Relaxed structures from a DFT study of interstitial B at the coincidence interface of Al3Sc(111) with Ti-terminated TiN(111)

They can include metastable forms and reference structures, such as a clean host or a free molecule. Learned potentials proposed many of the starting structures, and made any amorphous part.

A periodic cell (Al54BN36Sc18Ti48), relaxed in r2SCAN with the first 36 atoms held:
157
Lattice="8.6688 5.0049 0 -8.6688 5.0049 0 0 0 23.9776" pbc="T T T"
N -1.446 0.846 19.349
N 1.444 0.838 19.344
N -2.883 3.336 19.349
N -0.008 3.336 19.349
N 2.896 3.336 19.349
N 5.771 3.336 19.349
N -1.446 5.843 19.344
N 4.334 5.843 19.344
N -4.335 5.851 19.349
N 1.444 5.851 19.349
N 0.007 8.341 19.349
N 2.882 8.341 19.349
Ti 0.006 0.008 20.512
Ti 1.444 2.498 20.512
Ti -5.787 5.013 20.512
Ti -2.884 5.012 20.512
Ti -0.008 5.012 20.512
Ti 2.896 5.012 20.512
Ti 5.772 5.012 20.512
Ti -1.446 7.503 20.512
Ti 4.334 7.503 20.512
Ti -1.446 2.506 20.576
Ti 4.334 2.506 20.576
Ti 1.444 7.511 20.576
Al 0.046 1.645 22.808
Al 2.842 1.645 22.808
Al -7.225 4.228 22.808
Al -1.446 4.228 22.808
Al 4.334 4.228 22.808
Al -2.844 6.65 22.808
Al -0.047 6.65 22.808
Al 5.732 6.65 22.808
Al 2.936 6.65 22.808
Sc -4.335 4.174 23
Sc 1.444 4.174 23
Sc 7.223 4.174 23
Al 0.024 0.013 1.285
Sc -1.44 2.503 1.269
Al 1.449 2.478 1.284
Al -5.793 5.017 1.286
Al -2.865 5.018 1.284
Al -0.013 5.017 1.288
Al 2.914 5.018 1.285
Al 5.766 5.017 1.288
Sc -4.329 7.508 1.271
Al -1.44 7.483 1.284
Sc 1.45 7.508 1.271
Al 4.339 7.483 1.284
Al -1.439 0.84 3.646
Al -2.875 3.332 3.644
Al 0.001 3.334 3.647
Al 2.901 3.333 3.646
Sc -7.216 5.838 3.628
Al -4.326 5.844 3.647
Sc -1.437 5.839 3.631
Al 1.452 5.846 3.648
Sc 4.342 5.838 3.631
Al -2.888 8.338 3.649
Al 0.012 8.339 3.647
Al 2.892 8.338 3.647
Al -2.873 1.671 5.995
Al 0.002 1.672 5.99
Sc -4.316 4.165 6.006
Al -1.434 4.162 5.995
Sc 1.456 4.176 6.007
Al 4.342 4.163 6
Al -5.758 6.676 5.993
Al -2.883 6.671 6.004
Al 0.016 6.678 5.999
Al 2.898 6.676 6.004
Sc -1.44 9.171 6.008
Al 1.456 9.163 5.993
Al 1.464 2.54 8.326
Al -5.721 4.976 8.318
Al 0.012 5.005 8.338
Al 5.79 5.002 8.338
Al -0.017 9.983 8.325
Al -4.324 2.52 8.365
Sc -1.436 2.502 8.372
Al -2.893 4.995 8.364
Al 2.882 4.998 8.364
Sc -4.323 7.511 8.394
Al -1.439 7.528 8.366
Sc 1.452 7.504 8.394
Sc -7.15 5.804 10.504
Sc -1.442 5.842 10.645
Sc 4.338 5.842 10.645
Al 2.888 3.369 10.839
Al 0.061 3.458 10.772
Al 7.153 5.734 10.771
Al -0.023 8.334 10.839
Al -5.709 3.359 10.857
Al -2.921 3.36 10.866
Al -4.314 5.774 10.855
Al 1.458 5.801 10.862
Al -2.845 8.357 10.862
B 0.002 1.671 11.79
Ti 4.327 2.502 13.096
Ti 1.445 7.52 13.097
Ti -0.013 0.021 13.183
Ti -4.332 2.508 13.163
Ti -1.461 2.515 13.173
Ti 1.424 2.51 13.182
Ti -5.764 5 13.167
Ti -2.889 5.007 13.163
Ti 0.005 5.016 13.174
Ti 2.869 4.996 13.158
Ti 5.775 5.001 13.175
Ti -1.443 7.536 13.158
N -7.217 4.174 14.332
N -4.332 4.173 14.327
N 4.328 4.164 14.321
N -5.776 6.671 14.332
N -2.896 6.685 14.321
N 0.006 6.688 14.321
N 2.88 6.678 14.321
N -0.011 1.678 14.434
N -1.44 4.188 14.352
N 1.435 4.185 14.352
N 7.21 4.178 14.352
N 5.771 6.666 14.353
Ti -5.775 3.337 15.56
Ti -2.893 3.342 15.565
Ti 2.882 3.338 15.556
Ti 5.771 3.334 15.564
Ti 0.003 3.356 15.589
Ti -7.215 5.837 15.583
Ti -4.329 5.841 15.56
Ti 4.324 5.841 15.56
Ti 7.212 5.833 15.59
Ti -1.449 5.851 15.56
Ti 1.446 5.853 15.564
Ti -0.002 8.352 15.556
N -0.001 0.002 16.848
N -4.337 2.506 16.843
N 1.446 2.508 16.848
N 4.332 2.505 16.841
N -5.777 5.007 16.841
N -2.891 5.011 16.843
N -0.001 5.016 16.846
N 2.884 5.008 16.842
N 5.773 5.006 16.846
N -1.447 7.516 16.842
N 1.444 7.514 16.841
N -1.45 2.509 16.852
Ti -2.896 1.673 18.122
Ti 0.001 1.672 18.123
Ti 2.889 1.673 18.121
Ti -7.226 4.174 18.12
Ti -4.338 4.177 18.119
Ti -1.449 4.18 18.122
Ti 1.445 4.177 18.124
Ti 4.334 4.178 18.116
Ti 7.223 4.173 18.124
Ti -2.889 6.677 18.119
Ti -0.003 6.676 18.116
Ti 2.89 6.676 18.119

A periodic cell (Al54BN36Sc18Ti48), relaxed in r2SCAN with the first 36 atoms held:
157
Lattice="8.6688 5.0049 0 -8.6688 5.0049 0 0 0 23.9776" pbc="T T T"
N -1.446 0.846 19.349
N 1.444 0.838 19.344
N -2.883 3.336 19.349
N -0.008 3.336 19.349
N 2.896 3.336 19.349
N 5.771 3.336 19.349
N -1.446 5.843 19.344
N 4.334 5.843 19.344
N -4.335 5.851 19.349
N 1.444 5.851 19.349
N 0.007 8.341 19.349
N 2.882 8.341 19.349
Ti 0.006 0.008 20.512
Ti 1.444 2.498 20.512
Ti -5.787 5.013 20.512
Ti -2.884 5.012 20.512
Ti -0.008 5.012 20.512
Ti 2.896 5.012 20.512
Ti 5.772 5.012 20.512
Ti -1.446 7.503 20.512
Ti 4.334 7.503 20.512
Ti -1.446 2.506 20.576
Ti 4.334 2.506 20.576
Ti 1.444 7.511 20.576
Al 0.046 1.645 22.808
Al 2.842 1.645 22.808
Al -7.225 4.228 22.808
Al -1.446 4.228 22.808
Al 4.334 4.228 22.808
Al -2.844 6.65 22.808
Al -0.047 6.65 22.808
Al 5.732 6.65 22.808
Al 2.936 6.65 22.808
Sc -4.335 4.174 23
Sc 1.444 4.174 23
Sc 7.223 4.174 23
Al 0.018 0.016 1.286
Sc -1.445 2.506 1.273
Al 1.444 2.483 1.286
Sc 4.335 2.507 1.273
Al -5.798 5.02 1.287
Al -2.871 5.021 1.286
Al -0.019 5.02 1.287
Al 2.908 5.021 1.286
Al 5.76 5.02 1.287
Al -1.446 7.488 1.286
Sc 1.445 7.512 1.273
Al 4.333 7.488 1.286
Al -1.446 0.844 3.648
Sc 1.444 0.84 3.631
Al 5.773 3.34 3.649
Sc -1.446 5.843 3.631
Sc 4.332 5.845 3.631
Al 0.003 8.344 3.649
Al -5.785 3.34 3.651
Al -2.888 3.34 3.651
Al -0.005 3.34 3.651
Al 2.891 3.34 3.651
Al -4.336 5.849 3.65
Al 1.443 5.849 3.65
Al -2.891 1.679 5.997
Al -0.004 1.679 5.997
Al 2.893 1.678 5.998
Al -7.224 4.175 5.997
Sc -4.337 4.178 6.022
Al -1.447 4.171 5.999
Sc 1.442 4.178 6.022
Al 4.329 4.175 5.997
Sc 7.221 4.178 6.006
Al -2.897 6.679 5.997
Al 0.002 6.679 5.997
Al 2.881 6.684 5.999
Al 0.001 0.009 8.325
Al 5.772 5.015 8.324
Al -1.448 7.513 8.326
Al -4.34 2.536 8.367
Sc -1.448 2.514 8.37
Al 1.444 2.536 8.366
Sc 4.328 2.509 8.371
Al -5.761 5.003 8.366
Al -2.911 4.998 8.366
Al 0.014 4.999 8.365
Al 2.865 5.002 8.366
Sc 1.445 7.513 8.371
Sc 1.442 0.841 10.64
Sc -1.448 5.846 10.64
Sc 4.33 5.846 10.639
Al -1.449 0.998 10.732
Al 5.641 3.265 10.736
Al 0.135 8.268 10.735
Al -5.72 3.363 10.861
Al -2.94 3.388 10.86
Al 0.045 3.388 10.861
Al 2.825 3.362 10.86
Al -4.352 5.782 10.859
Al 1.456 5.782 10.86
B 7.223 4.178 11.695
Ti -1.446 2.526 13.131
Ti 4.317 2.498 13.131
Ti 1.46 7.503 13.132
Ti -4.319 2.508 13.162
Ti 1.428 2.509 13.162
Ti -5.788 4.996 13.162
Ti -2.9 5.023 13.161
Ti 0.007 5.023 13.162
Ti 2.895 4.996 13.161
Ti 5.8 4.997 13.174
Ti 8.646 4.998 13.174
Ti -1.446 7.537 13.174
N -2.877 1.681 14.34
N -0.016 1.681 14.341
N 2.886 1.671 14.326
N -4.336 4.175 14.326
N -1.446 4.178 14.326
N 1.444 4.175 14.326
N 4.333 4.159 14.34
N -2.905 6.686 14.34
N 0.013 6.686 14.34
N 2.891 6.676 14.326
N 1.443 9.164 14.34
N 7.223 4.175 14.427
Ti 1.438 0.834 15.554
Ti -1.445 0.853 15.583
Ti -5.771 3.341 15.565
Ti -2.896 3.348 15.565
Ti 0.005 3.348 15.565
Ti 2.879 3.341 15.565
Ti 5.766 3.333 15.583
Ti -4.339 5.834 15.564
Ti -1.445 5.85 15.554
Ti 1.448 5.835 15.564
Ti 4.339 5.839 15.554
Ti 0.011 8.338 15.584
N 0 0.005 16.846
N -4.334 2.506 16.841
N -1.446 2.512 16.844
N 1.442 2.506 16.841
N 4.329 2.504 16.844
N -5.781 5.008 16.841
N -2.892 5.011 16.841
N 0 5.011 16.841
N 2.889 5.008 16.841
N 5.777 5.01 16.846
N -1.446 7.51 16.846
N 1.448 7.509 16.844
Ti -2.895 1.673 18.121
Ti 0.003 1.673 18.12
Ti 2.888 1.672 18.116
Ti -7.223 4.179 18.121
Ti -4.336 4.175 18.124
Ti -1.446 4.176 18.116
Ti 1.443 4.175 18.124
Ti 4.331 4.178 18.121
Ti 7.223 4.175 18.124
Ti -2.889 6.674 18.12
Ti -0.003 6.674 18.12
Ti 2.889 6.678 18.115

A periodic cell (Al54BN36Sc18Ti48), relaxed in r2SCAN with the first 36 atoms held:
157
Lattice="8.6688 5.0049 0 -8.6688 5.0049 0 0 0 23.9776" pbc="T T T"
N -1.446 0.846 19.349
N 1.444 0.838 19.344
N -2.883 3.336 19.349
N -0.008 3.336 19.349
N 2.896 3.336 19.349
N 5.771 3.336 19.349
N -1.446 5.843 19.344
N 4.334 5.843 19.344
N -4.335 5.851 19.349
N 1.444 5.851 19.349
N 0.007 8.341 19.349
N 2.882 8.341 19.349
Ti 0.006 0.008 20.512
Ti 1.444 2.498 20.512
Ti -5.787 5.013 20.512
Ti -2.884 5.012 20.512
Ti -0.008 5.012 20.512
Ti 2.896 5.012 20.512
Ti 5.772 5.012 20.512
Ti -1.446 7.503 20.512
Ti 4.334 7.503 20.512
Ti -1.446 2.506 20.576
Ti 4.334 2.506 20.576
Ti 1.444 7.511 20.576
Al 0.046 1.645 22.808
Al 2.842 1.645 22.808
Al -7.225 4.228 22.808
Al -1.446 4.228 22.808
Al 4.334 4.228 22.808
Al -2.844 6.65 22.808
Al -0.047 6.65 22.808
Al 5.732 6.65 22.808
Al 2.936 6.65 22.808
Sc -4.335 4.174 23
Sc 1.444 4.174 23
Sc 7.223 4.174 23
Al 0.03 0.02 1.283
Sc -1.434 2.512 1.267
Al 1.455 2.489 1.287
Sc 4.344 2.515 1.272
Al -5.786 5.025 1.288
Al -2.861 5.029 1.283
Al -0.009 5.026 1.288
Al 2.916 5.026 1.283
Al 5.77 5.027 1.285
Al -1.435 7.495 1.287
Sc 1.457 7.515 1.273
Al 4.344 7.492 1.284
Al -1.428 0.852 3.639
Al 0.01 3.349 3.644
Al -2.871 3.352 3.638
Sc -7.201 5.846 3.627
Al -4.318 5.864 3.65
Sc -1.432 5.865 3.628
Sc 4.345 5.851 3.625
Al 0.023 8.351 3.65
Al -5.766 3.344 3.656
Al 2.903 3.348 3.654
Al 5.787 3.354 3.655
Al 1.456 5.854 3.654
Al -2.856 1.694 5.958
Al 0.039 1.668 5.958
Al 2.92 1.689 6.012
Al -7.189 4.17 6.008
Sc -4.307 4.197 6.019
Al -1.431 4.218 5.958
Sc 1.443 4.177 6.034
Al 4.343 4.205 6.02
Sc 7.253 4.193 6.019
Al -2.88 6.716 6.009
Al 0.028 6.701 6.012
Al 2.918 6.676 6.021
Al -4.349 2.547 8.35
Sc -1.304 2.593 8.282
Al 5.8 4.981 8.349
Al 1.503 2.533 8.393
Sc 4.347 2.522 8.413
Al -8.624 5.008 8.35
Al -5.722 4.999 8.409
Al 2.852 4.991 8.381
Al -2.872 5.053 8.351
Al 0.048 5.053 8.393
Sc 1.462 7.522 8.413
Al -1.429 7.575 8.409
B -2.865 1.689 9.5
Sc 1.432 0.835 10.667
Sc -1.458 5.838 10.666
Sc 4.222 5.782 10.733
Al -2.924 3.305 10.889
Al 2.812 3.329 10.874
Al -5.755 3.375 10.89
Al 0.047 3.372 10.895
Al -4.342 5.767 10.853
Al 1.393 5.788 10.875
Al 7.173 5.837 10.89
Al -2.852 8.355 10.889
Al -0.073 8.383 10.852
Ti 4.327 2.501 13.1
Ti 1.435 7.51 13.1
Ti -4.346 2.511 13.19
Ti -1.437 2.513 13.161
Ti 1.443 2.509 13.177
Ti -5.782 5.009 13.173
Ti -2.903 5.001 13.163
Ti -0.001 5.008 13.177
Ti 2.864 4.996 13.186
Ti 5.776 4.997 13.19
Ti 8.654 5.004 13.163
Ti -1.447 7.511 13.172
N -2.888 1.674 14.343
N -0.006 1.67 14.341
N 2.893 1.675 14.337
N -4.343 4.176 14.34
N -1.451 4.173 14.34
N 1.437 4.171 14.348
N 4.327 4.162 14.337
N 7.22 4.168 14.339
N -2.902 6.675 14.334
N 0.002 6.681 14.337
N 2.873 6.679 14.339
N 1.436 9.172 14.333
Ti 1.438 0.837 15.563
Ti -5.782 3.339 15.567
Ti -2.898 3.342 15.573
Ti -0.003 3.339 15.575
Ti 2.885 3.339 15.569
Ti 5.776 3.339 15.567
Ti -4.337 5.839 15.565
Ti -1.449 5.837 15.563
Ti 1.441 5.841 15.568
Ti 4.332 5.842 15.569
Ti 7.221 5.835 15.572
Ti -0.006 8.345 15.566
N -0.002 0.002 16.846
N -4.339 2.506 16.845
N -1.448 2.505 16.846
N 1.443 2.505 16.846
N 4.332 2.505 16.844
N -5.782 5.008 16.843
N -2.893 5.009 16.846
N -0.003 5.009 16.846
N 2.885 5.007 16.845
N 5.776 5.006 16.845
N -1.447 7.511 16.843
N 1.441 7.511 16.844
Ti -2.894 1.671 18.12
Ti 0.001 1.67 18.12
Ti 2.886 1.671 18.119
Ti -7.226 4.177 18.119
Ti -4.336 4.175 18.122
Ti -1.447 4.178 18.121
Ti 1.442 4.175 18.123
Ti 4.332 4.176 18.12
Ti 7.222 4.175 18.122
Ti -2.89 6.676 18.117
Ti -0.004 6.676 18.12
Ti 2.889 6.677 18.119

A periodic cell (Al54BN36Sc18Ti48), relaxed in r2SCAN with the first 36 atoms held:
157
Lattice="8.6688 5.0049 0 -8.6688 5.0049 0 0 0 23.9776" pbc="T T T"
N -1.446 0.846 19.349
N 1.444 0.838 19.344
N -2.883 3.336 19.349
N -0.008 3.336 19.349
N 2.896 3.336 19.349
N 5.771 3.336 19.349
N -1.446 5.843 19.344
N 4.334 5.843 19.344
N -4.335 5.851 19.349
N 1.444 5.851 19.349
N 0.007 8.341 19.349
N 2.882 8.341 19.349
Ti 0.006 0.008 20.512
Ti 1.444 2.498 20.512
Ti -5.787 5.013 20.512
Ti -2.884 5.012 20.512
Ti -0.008 5.012 20.512
Ti 2.896 5.012 20.512
Ti 5.772 5.012 20.512
Ti -1.446 7.503 20.512
Ti 4.334 7.503 20.512
Ti -1.446 2.506 20.576
Ti 4.334 2.506 20.576
Ti 1.444 7.511 20.576
Al 0.046 1.645 22.808
Al 2.842 1.645 22.808
Al -7.225 4.228 22.808
Al -1.446 4.228 22.808
Al 4.334 4.228 22.808
Al -2.844 6.65 22.808
Al -0.047 6.65 22.808
Al 5.732 6.65 22.808
Al 2.936 6.65 22.808
Sc -4.335 4.174 23
Sc 1.444 4.174 23
Sc 7.223 4.174 23
Sc -1.445 2.474 1.271
Al 1.445 2.45 1.28
Al -5.801 4.988 1.289
Al -2.872 4.989 1.275
Al -0.019 4.989 1.275
Al 2.909 4.989 1.289
Al 5.763 4.989 1.298
Sc -4.327 7.481 1.28
Al -1.446 7.465 1.282
Sc 1.437 7.481 1.28
Al 4.332 7.455 1.28
Al 0.016 9.995 1.297
Al -2.893 3.282 3.635
Al 0 3.282 3.635
Sc -7.211 5.8 3.635
Al -4.333 5.797 3.643
Sc -1.447 5.779 3.597
Al 1.44 5.797 3.643
Sc 4.318 5.799 3.635
Al 2.906 3.291 3.65
Al 7.222 5.781 3.676
Al -2.875 8.3 3.681
Al -0.018 8.3 3.68
Al 2.868 8.296 3.651
Al -0.011 1.642 5.978
Sc -4.36 4.113 5.995
Al -1.449 4.088 5.972
Sc 1.464 4.113 5.994
Al 4.337 4.126 6
Al -5.754 6.636 6.031
Al -2.852 6.56 5.994
Al -0.041 6.559 5.993
Al 2.858 6.635 6.031
Al 5.783 6.647 5.979
Al 1.437 9.13 5.999
Sc -1.447 9.078 6.174
B -1.445 6.653 7.779
Al 0.176 0.181 8.283
Al -2.856 4.939 8.27
Al -0.038 4.938 8.271
Al 5.598 5.188 8.283
Sc -1.448 2.488 8.395
Al -4.406 2.567 8.391
Al 1.51 2.566 8.39
Al -5.725 5.021 8.395
Al 2.83 5.021 8.395
Sc -4.18 7.524 8.4
Sc 1.281 7.525 8.399
Al -1.447 8.342 8.923
Sc -1.447 5.96 10.495
Sc 1.451 0.902 10.683
Sc 4.325 5.908 10.684
Al -5.732 3.409 10.868
Al -2.909 3.424 10.859
Al 0.017 3.423 10.86
Al 2.839 3.408 10.868
Al -4.313 5.825 10.866
Al 1.419 5.824 10.865
Al 7.222 5.805 10.875
Al 5.747 3.415 11.011
Al 0.028 8.42 11.01
Ti -1.446 2.525 13.113
Ti 4.313 2.52 13.133
Ti 1.464 7.525 13.133
Ti -0.005 0.021 13.184
Ti -4.328 2.535 13.167
Ti 1.436 2.535 13.167
Ti -5.774 5.027 13.169
Ti -2.894 5.03 13.155
Ti 0.002 5.03 13.155
Ti 2.882 5.027 13.168
Ti 5.782 5.026 13.185
Ti -1.445 7.529 13.202
N -2.882 1.695 14.339
N -0.01 1.695 14.339
N 2.886 1.689 14.34
N -7.222 4.182 14.341
N -4.331 4.194 14.332
N -1.446 4.184 14.322
N 1.44 4.194 14.332
N 4.33 4.182 14.341
N 7.223 4.188 14.348
N -2.904 6.694 14.338
N 0.012 6.694 14.338
N 2.891 6.694 14.341
Ti -1.445 0.847 15.571
Ti 1.444 0.85 15.564
Ti -5.774 3.354 15.567
Ti -2.891 3.356 15.562
Ti 0 3.356 15.561
Ti 2.883 3.354 15.568
Ti 5.78 3.352 15.575
Ti -4.333 5.852 15.566
Ti -1.445 5.852 15.56
Ti 1.443 5.851 15.566
Ti 4.334 5.854 15.564
Ti -0.002 8.357 15.575
N -0.001 0.011 16.845
N -4.333 2.515 16.843
N -1.446 2.516 16.842
N 1.442 2.515 16.843
N 4.331 2.514 16.844
N -5.78 5.016 16.844
N -2.89 5.016 16.842
N -0.001 5.017 16.842
N 2.889 5.016 16.844
N 5.779 5.016 16.846
N -1.446 7.517 16.844
N 1.447 7.519 16.844
Ti -2.892 1.675 18.118
Ti 0.001 1.675 18.118
Ti 2.886 1.675 18.119
Ti -7.225 4.18 18.12
Ti -4.335 4.178 18.123
Ti -1.446 4.181 18.118
Ti 1.443 4.178 18.122
Ti 4.333 4.18 18.12
Ti 7.223 4.178 18.125
Ti -2.889 6.68 18.119
Ti -0.003 6.679 18.12
Ti 2.891 6.68 18.119

A periodic cell (Al54BN36Sc18Ti48), relaxed in r2SCAN with the first 36 atoms held:
157
Lattice="8.6688 5.0049 0 -8.6688 5.0049 0 0 0 23.9776" pbc="T T T"
N -1.446 0.846 19.349
N 1.444 0.838 19.344
N -2.883 3.336 19.349
N -0.008 3.336 19.349
N 2.896 3.336 19.349
N 5.771 3.336 19.349
N -1.446 5.843 19.344
N 4.334 5.843 19.344
N -4.335 5.851 19.349
N 1.444 5.851 19.349
N 0.007 8.341 19.349
N 2.882 8.341 19.349
Ti 0.006 0.008 20.512
Ti 1.444 2.498 20.512
Ti -5.787 5.013 20.512
Ti -2.884 5.012 20.512
Ti -0.008 5.012 20.512
Ti 2.896 5.012 20.512
Ti 5.772 5.012 20.512
Ti -1.446 7.503 20.512
Ti 4.334 7.503 20.512
Ti -1.446 2.506 20.576
Ti 4.334 2.506 20.576
Ti 1.444 7.511 20.576
Al 0.046 1.645 22.808
Al 2.842 1.645 22.808
Al -7.225 4.228 22.808
Al -1.446 4.228 22.808
Al 4.334 4.228 22.808
Al -2.844 6.65 22.808
Al -0.047 6.65 22.808
Al 5.732 6.65 22.808
Al 2.936 6.65 22.808
Sc -4.335 4.174 23
Sc 1.444 4.174 23
Sc 7.223 4.174 23
Al 0.039 0.027 1.297
Al -4.311 2.498 1.297
Sc -1.418 2.525 1.278
Al 1.477 2.49 1.287
Sc 4.363 2.52 1.278
Al -5.773 5.034 1.297
Al -2.846 5.035 1.285
Al 0.01 5.04 1.283
Al 2.928 5.035 1.296
Al 5.782 5.046 1.287
Al -1.415 7.504 1.283
Sc 1.474 7.529 1.284
Al 0.075 3.368 3.623
Al 5.838 3.396 3.623
Sc -1.387 5.879 3.61
Al -1.402 0.893 3.672
Sc 1.487 0.865 3.651
Al -5.725 3.375 3.695
Al -2.857 3.374 3.661
Al 2.957 3.355 3.671
Al -4.291 5.859 3.662
Al 1.498 5.887 3.67
Sc 4.377 5.87 3.652
Al 0.062 8.373 3.671
Al -1.325 4.104 5.869
Al -2.893 6.822 5.869
Al -2.858 1.71 6.047
Al 0.054 1.709 6.033
Al -7.159 4.193 6.035
Sc 1.532 4.199 6.028
Al 4.394 4.211 6.032
Sc 7.285 4.244 6.028
Al -5.733 6.69 6.047
Al 0.032 6.699 6.042
Al 2.935 6.732 6.036
Sc -4.231 4.238 6.156
Al -2.239 5.386 7.882
Al 0.004 0.082 8.393
Al 1.505 2.524 8.407
Sc -1.472 2.65 8.423
Al 2.956 4.978 8.392
Al 5.818 5.057 8.405
Sc -4.226 7.42 8.425
Sc 1.467 7.53 8.416
Al -4.372 2.557 8.5
Al -5.76 4.962 8.498
Al 0.24 4.981 8.456
Al -1.354 7.74 8.456
B -3.619 4.599 9.164
Sc -1.552 5.784 10.541
Sc 1.387 0.839 10.71
Sc 4.304 5.799 10.708
Al -3.03 3.336 10.913
Al 0.032 3.385 10.885
Al 2.82 3.353 10.857
Al -4.413 5.73 10.915
Al 1.397 5.803 10.893
Al 7.196 5.781 10.857
Al -0.062 8.33 10.893
Al 2.863 8.333 10.882
Al -2.837 8.357 10.886
Ti -1.462 2.494 13.095
Ti 4.314 2.501 13.095
Ti 1.425 7.502 13.137
Ti 1.427 2.506 13.17
Ti -5.792 4.993 13.17
Ti -2.909 4.999 13.19
Ti -0.017 4.999 13.171
Ti 2.862 4.999 13.166
Ti 5.768 4.995 13.17
Ti 8.644 4.992 13.167
Ti -1.463 7.503 13.171
Ti 4.314 7.511 13.17
N -0.024 1.668 14.332
N 2.882 1.669 14.333
N -4.349 4.167 14.342
N -1.458 4.155 14.332
N 1.426 4.168 14.336
N 4.318 4.158 14.332
N 7.208 4.163 14.336
N -2.914 6.678 14.332
N -0.009 6.673 14.336
N 2.867 6.672 14.342
N 5.772 6.674 14.333
N 1.428 9.165 14.341
Ti 1.433 0.83 15.56
Ti -2.902 3.334 15.567
Ti -0.013 3.335 15.563
Ti 2.875 3.337 15.563
Ti 5.768 3.332 15.563
Ti -4.346 5.837 15.565
Ti -1.456 5.836 15.563
Ti 1.43 5.832 15.568
Ti 4.322 5.837 15.56
Ti 7.213 5.833 15.562
Ti -0.017 8.338 15.569
Ti 2.881 8.341 15.57
N -1.453 2.501 16.841
N 1.437 2.503 16.841
N 4.325 2.503 16.841
N -5.787 5.006 16.843
N -2.898 5.005 16.842
N -0.008 5.004 16.843
N 2.882 5.004 16.841
N 5.772 5.005 16.841
N 8.661 5.006 16.841
N -1.454 7.507 16.843
N 1.436 7.507 16.844
N 4.327 7.507 16.843
Ti -0.002 1.67 18.117
Ti 2.883 1.669 18.117
Ti -7.229 4.176 18.119
Ti -4.339 4.173 18.123
Ti -1.449 4.175 18.118
Ti 1.44 4.174 18.122
Ti 4.33 4.175 18.118
Ti 7.22 4.174 18.122
Ti -2.892 6.675 18.118
Ti -0.007 6.674 18.119
Ti 2.888 6.674 18.118
Ti 5.773 6.675 18.117
